Relaxed structures: I4/mmm In(101) on Cmcm NbB(001)

6 cells of In(101) on 4 of NbB(001), with [11-1] along [100]; the film is strained by +1.4% and −0.9% in the plane and −0.2% along its normal. The learned potential PET-MAD placed the film on the substrate, for up to three pairs of terminations. DFT then relaxed up to 6 Å on each side of the interface, with the rest of the substrate held and the rest of the film rigid, and the same atoms of each slab alone.

The interface (B32In30Nb32), relaxed in r2SCAN+rVV10:
94
Lattice="3.2922 0 0 0 17.4498 0 0 0 38.4" pbc="T T F"
Nb 0.001 1.194 7.18
Nb 1.647 5.556 7.18
Nb 0.001 9.918 7.18
Nb 1.647 14.281 7.18
B 0.001 3.954 7.261
B 1.647 8.316 7.261
B 0.001 12.679 7.261
B 1.647 17.041 7.261
Nb 1.647 3.082 8.686
Nb 0.001 7.444 8.686
Nb 1.647 11.807 8.686
Nb 0.001 16.169 8.686
B 1.645 0.54 8.758
B 3.292 4.902 8.758
B 1.645 9.265 8.758
B 3.292 13.627 8.758
Nb 0 1.273 10.308
B 3.292 3.857 10.326
Nb 1.646 5.636 10.308
B 1.645 8.219 10.326
Nb 0 9.998 10.308
B 3.292 12.582 10.326
Nb 1.646 14.361 10.308
B 1.645 16.944 10.326
B 1.646 0.513 11.9
Nb 1.646 3.094 11.9
B 0 4.875 11.9
Nb 0 7.457 11.9
B 1.646 9.238 11.9
Nb 1.646 11.819 11.9
B 0 13.6 11.9
Nb 0 16.182 11.9
Nb 3.292 1.273 13.471
B 0 3.865 13.476
Nb 1.646 5.635 13.489
B 1.647 8.222 13.483
Nb 0.001 9.994 13.492
B 0 12.585 13.478
Nb 1.646 14.355 13.482
B 1.646 16.951 13.467
B 1.645 0.513 15.026
Nb 1.645 3.111 15.061
B 0 4.875 15.056
Nb 0.002 7.462 15.08
B 1.648 9.234 15.06
Nb 1.647 11.832 15.074
B 0.001 13.603 15.053
Nb 3.292 16.195 15.055
Nb 3.29 1.286 16.625
B 3.289 3.798 16.642
B 1.65 8.184 16.643
B 0.002 12.567 16.635
B 1.645 16.929 16.61
Nb 1.647 5.629 16.69
Nb 0.003 10.015 16.681
Nb 1.647 14.386 16.665
B 1.644 0.535 18.039
B 0 4.788 18.105
B 1.652 9.171 18.115
B 0.002 13.574 18.114
Nb 1.639 3.07 18.241
Nb 0.008 7.479 18.249
Nb 1.649 11.882 18.238
Nb 0 16.273 18.204
In 0.003 9.978 19.806
In 1.65 14.424 19.833
In 1.654 5.613 19.866
In 1.643 0.142 20.396
In 3.259 2.931 20.706
In 1.651 12.056 21.502
In 0.082 7.726 21.666
In 2.224 5.315 23.119
In 1.638 16.812 23.247
In 3.284 14.045 23.263
In 3.27 2.163 23.49
In 1.672 9.851 23.458
In 1.623 2.487 25.997
In 3.269 5.396 25.997
In 1.623 8.304 25.997
In 3.269 11.212 25.997
In 1.623 14.12 25.997
In 3.269 17.029 25.997
In 1.645 0.546 28.618
In 3.291 3.454 28.618
In 1.645 6.362 28.618
In 3.291 9.271 28.618
In 1.645 12.179 28.618
In 3.291 15.087 28.618
In 0.018 1.507 31.319
In 1.665 4.416 31.319
In 0.018 7.324 31.319
In 1.665 10.232 31.319
In 0.018 13.14 31.319
In 1.665 16.049 31.319

The strained slab of I4/mmm In(101) alone (In30), relaxed in r2SCAN+rVV10:
30
Lattice="3.2922 0 0 0 17.4498 0 0 0 24" pbc="T T F"
In 1.682 0.475 6.695
In 0.02 3.385 6.692
In 1.665 6.292 6.701
In 0.029 9.199 6.693
In 1.673 12.11 6.696
In 0.012 15.017 6.697
In 0.015 1.463 9.382
In 1.652 4.367 9.382
In 0.008 7.278 9.385
In 1.654 10.186 9.38
In 0.016 13.093 9.384
In 1.639 16.003 9.384
In 1.645 2.444 11.986
In 3.292 5.353 11.986
In 1.645 8.261 11.986
In 3.292 11.169 11.986
In 1.645 14.078 11.986
In 3.292 16.986 11.986
In 1.668 0.503 14.607
In 0.022 3.411 14.607
In 1.668 6.32 14.607
In 0.022 9.228 14.607
In 1.668 12.136 14.607
In 0.022 15.044 14.607
In 0.041 1.464 17.308
In 1.688 4.373 17.308
In 0.041 7.281 17.308
In 1.688 10.189 17.308
In 0.041 13.098 17.308
In 1.688 16.006 17.308
